Relaxed structures: Pbca HfO2(010) on P-1 Ca2V2O7(101)

2 cells of HfO2(010) on 1 of Ca2V2O7(101), with [101] along [010]; the film is strained by −0.3% and −4.7% in the plane and +2.1% along its normal. The learned potential PET-MAD placed the film on the substrate, for up to three pairs of terminations. DFT then relaxed up to 6 Å on each side of the interface, with the rest of the substrate held and the rest of the film rigid, and the same atoms of each slab alone.

The interface (16 Ca, 32 Hf, 120 O and 16 V atoms), relaxed in r2SCAN+rVV10:
184
Lattice="6.9153 0 0 -0.3245 7.2178 0 0 0 60.48" pbc="T T F"
O 3.728 1.116 7.749
Ca 5.85 1.218 8.514
O 1.129 1.813 8.771
V 2.56 0.858 8.921
O 1.918 6.483 9.172
O 5.535 2.959 9.945
O 5.548 6.729 9.875
O 3.378 1.235 10.536
Ca 0.791 3.172 10.755
O 3.06 3.957 10.798
V 4.203 2.744 10.978
V 6.239 6.677 11.391
O 0.404 5.375 11.531
Ca 2.722 6.163 11.478
O 0.493 0.954 11.767
O 4.929 6.436 12.494
O 4.763 2.652 12.562
O 0.947 3.08 13.059
O 2.596 0.37 13.266
V 1.275 1.339 13.615
O 2.957 4.828 13.576
Ca 5.305 4.503 13.847
Ca 4.665 0.888 14.185
V 1.782 4.042 14.422
O 0.077 0.565 14.454
O 0.448 5.014 14.748
O 2.114 2.294 14.972
O 5.176 2.798 15.502
O 4.694 6.179 15.588
O 2.569 4.405 16.25
Ca -0.027 6.465 16.47
O 2.287 7.167 16.523
V 3.383 5.882 16.68
V 5.782 2.761 17.094
O -0.038 1.477 17.252
Ca 2.276 2.178 17.304
O 6.596 4.239 17.525
O 4.471 2.465 18.186
O 3.988 5.846 18.273
O 0.135 6.349 18.803
O 1.801 3.63 19.027
O 2.496 0.86 19.321
V 0.468 4.602 19.353
Ca 4.824 0.537 19.59
Ca 3.86 4.141 19.927
V 1.3 0.076 20.164
O 6.187 3.818 20.196
O -0.033 1.048 20.49
O 1.308 5.546 20.715
O 4.371 6.051 21.244
O 4.213 2.213 21.331
O 2.087 0.44 21.992
Ca 6.407 2.5 22.213
O 1.806 3.201 22.265
V 2.901 1.917 22.423
V 4.976 6.014 22.837
O 6.072 4.729 22.994
Ca 1.47 5.431 23.047
O 6.114 0.273 23.267
O 3.665 5.717 23.929
O 3.507 1.88 24.015
O 6.569 2.384 24.545
O 0.995 6.882 24.77
V -0.014 0.637 25.095
O 1.691 4.113 25.063
Ca 4.018 3.79 25.332
Ca 3.398 0.188 25.628
V 0.497 3.337 25.903
O 5.406 7.061 25.946
O 6.08 4.296 26.273
O 0.864 1.587 26.425
O 3.966 2.044 26.938
O 3.346 5.534 27.052
O 1.303 3.68 27.724
Ca 5.51 5.731 27.997
O 0.872 6.416 28.111
V 2.055 5.199 28.166
V 4.537 1.968 28.549
O 5.746 0.771 28.739
Ca 1.065 1.474 28.685
O 5.067 3.493 29.138
O 3.198 1.636 29.578
O 2.714 5.172 29.699
O 0.772 2.996 30.494
Ca 3.469 3.48 30.866
V -0.071 3.195 31.878
O 5.476 2.179 32.169
O 6.303 4.778 32.229
O 3.514 4.182 33.06
O 0.413 0.321 33.241
O 1.166 2.977 33.153
O 4.227 6.756 33.228
Hf 5.574 1.072 33.947
Hf 5.126 5.127 33.942
Hf 2.017 4.705 34.246
Hf 1.777 1.293 34.264
O 5.447 3.022 34.998
O 0.068 4.914 35.04
O 3.691 1.324 35.062
O 1.857 6.607 35.086
O 1.958 3.088 35.511
O 3.596 4.901 35.55
O 5.288 6.682 35.503
O 0.286 1.297 35.601
Hf 3.838 2.957 36.445
Hf 0.06 3.217 36.464
Hf 0.176 6.533 36.488
Hf 3.458 6.834 36.486
O 2.087 0.428 37.406
O 4.7 1.308 37.395
O 5.364 4.052 37.405
O 1.045 4.886 37.4
O 0.264 2.246 38.272
O 2.88 3.102 38.263
O 3.566 5.861 38.273
O 6.161 6.7 38.277
Hf 5.621 1.152 39.202
Hf 1.927 1.401 39.199
Hf 2.001 4.761 39.202
Hf 5.223 5.01 39.199
O 5.356 3.098 40.146
O 1.736 6.707 40.146
O 3.785 1.233 40.175
O 0.166 4.842 40.175
O 0.341 1.237 40.619
O 1.911 3.102 40.592
O 3.636 4.846 40.619
O 5.206 6.71 40.592
Hf 3.768 2.936 41.568
Hf 0.074 3.18 41.563
Hf 0.149 6.545 41.568
Hf 3.369 6.789 41.563
O 2.847 1.241 42.503
O 5.436 2.108 42.503
O 6.142 4.85 42.503
O 1.816 5.717 42.503
O 0.331 0.306 43.353
O 1.038 3.046 43.353
O 3.626 3.914 43.353
O 4.333 6.655 43.353
Hf 5.576 1.128 44.288
Hf 1.883 1.376 44.293
Hf 1.956 4.737 44.288
Hf 5.178 4.985 44.293
O 5.446 3.041 45.236
O 1.827 6.65 45.236
O 3.72 1.299 45.264
O 0.1 4.908 45.264
O 0.249 1.292 45.709
O 1.974 3.036 45.681
O 3.545 4.901 45.709
O 5.269 6.645 45.681
Hf 3.811 2.959 46.652
Hf 0.117 3.203 46.657
Hf 0.191 6.568 46.652
Hf 3.412 6.812 46.657
O 2.068 0.422 47.603
O 4.67 1.284 47.591
O 5.363 4.031 47.603
O 1.05 4.893 47.591
O 0.256 2.214 48.443
O 3.551 5.823 48.443
O 2.843 3.084 48.454
O 6.139 6.693 48.454
Hf 5.642 1.119 49.394
Hf 1.889 1.415 49.391
Hf 2.022 4.728 49.394
Hf 5.184 5.024 49.391
O 3.784 1.301 50.305
O 5.423 3.097 50.287
O 0.164 4.91 50.305
O 1.803 6.706 50.287
O 0.345 1.171 50.842
O 1.848 3.111 50.837
O 3.641 4.78 50.842
O 5.143 6.72 50.837
Hf 3.81 2.792 51.726
Hf -0.057 3.237 51.734
Hf 0.19 6.4 51.726
Hf 3.238 6.846 51.734
O 2.933 1.275 52.676
O 5.459 2.261 52.722
O 6.229 4.884 52.676
O 1.839 5.87 52.722

The strained slab of Pbca HfO2(010) alone (32 Hf and 64 O atoms), relaxed in r2SCAN+rVV10:
96
Lattice="6.9153 0 0 -0.3245 7.2178 0 0 0 33.6" pbc="T T F"
O 0.357 0.428 7.037
O 3.652 4.036 7.037
O 1.09 3.086 7.087
O 4.385 6.695 7.087
Hf 5.627 0.996 8.008
Hf 1.759 1.439 7.994
Hf 2.007 4.605 8.007
Hf 5.055 5.048 7.994
O 3.66 1.315 8.908
O 5.46 2.979 8.899
O 0.041 4.924 8.908
O 1.841 6.587 8.898
O 1.98 3.108 9.431
O 5.275 6.717 9.432
O 0.324 1.296 9.45
O 3.619 4.905 9.45
Hf 3.834 2.929 10.341
Hf 0.087 3.219 10.343
Hf 0.214 6.538 10.341
Hf 3.382 6.828 10.343
O 2.075 0.422 11.285
O 4.669 1.285 11.274
O 5.37 4.031 11.285
O 1.049 4.894 11.274
O 0.266 2.24 12.139
O 2.875 3.095 12.147
O 3.562 5.849 12.139
O 6.171 6.704 12.147
Hf 5.623 1.152 13.076
Hf 1.93 1.401 13.072
Hf 2.003 4.761 13.076
Hf 5.225 5.01 13.072
O 3.788 1.233 14.048
O 5.358 3.098 14.02
O 0.168 4.842 14.048
O 1.738 6.707 14.02
O 0.343 1.237 14.492
O 1.913 3.102 14.466
O 3.638 4.846 14.492
O 5.208 6.711 14.466
Hf 3.771 2.936 15.441
Hf 0.076 3.18 15.437
Hf 0.151 6.545 15.441
Hf 3.372 6.789 15.437
O 2.849 1.241 16.376
O 5.438 2.108 16.376
O 6.144 4.85 16.376
O 1.818 5.717 16.376
O 0.333 0.306 17.226
O 1.04 3.046 17.227
O 3.629 3.914 17.226
O 4.335 6.655 17.227
Hf 5.578 1.128 18.161
Hf 1.885 1.376 18.166
Hf 1.958 4.737 18.161
Hf 5.18 4.985 18.166
O 3.722 1.299 19.137
O 5.449 3.041 19.11
O 0.102 4.908 19.137
O 1.829 6.65 19.11
O 0.251 1.292 19.583
O 1.976 3.036 19.555
O 3.547 4.901 19.583
O 5.271 6.645 19.555
Hf 3.813 2.959 20.526
Hf 0.119 3.204 20.53
Hf 0.193 6.568 20.526
Hf 3.414 6.812 20.53
O 2.07 0.422 21.477
O 4.672 1.284 21.465
O 5.365 4.031 21.477
O 1.052 4.893 21.465
O 0.258 2.214 22.316
O 2.845 3.084 22.328
O 3.554 5.823 22.316
O 6.141 6.693 22.328
Hf 5.644 1.119 23.267
Hf 1.891 1.415 23.265
Hf 2.024 4.728 23.267
Hf 5.187 5.024 23.265
O 3.786 1.301 24.178
O 5.425 3.097 24.16
O 0.166 4.91 24.178
O 1.805 6.706 24.16
O 0.347 1.171 24.716
O 1.85 3.112 24.711
O 3.643 4.78 24.716
O 5.145 6.721 24.711
Hf 3.812 2.792 25.6
Hf -0.055 3.237 25.607
Hf 0.192 6.401 25.6
Hf 3.241 6.846 25.607
O 2.936 1.275 26.55
O 6.231 4.884 26.55
O 5.461 2.261 26.596
O 1.841 5.87 26.596
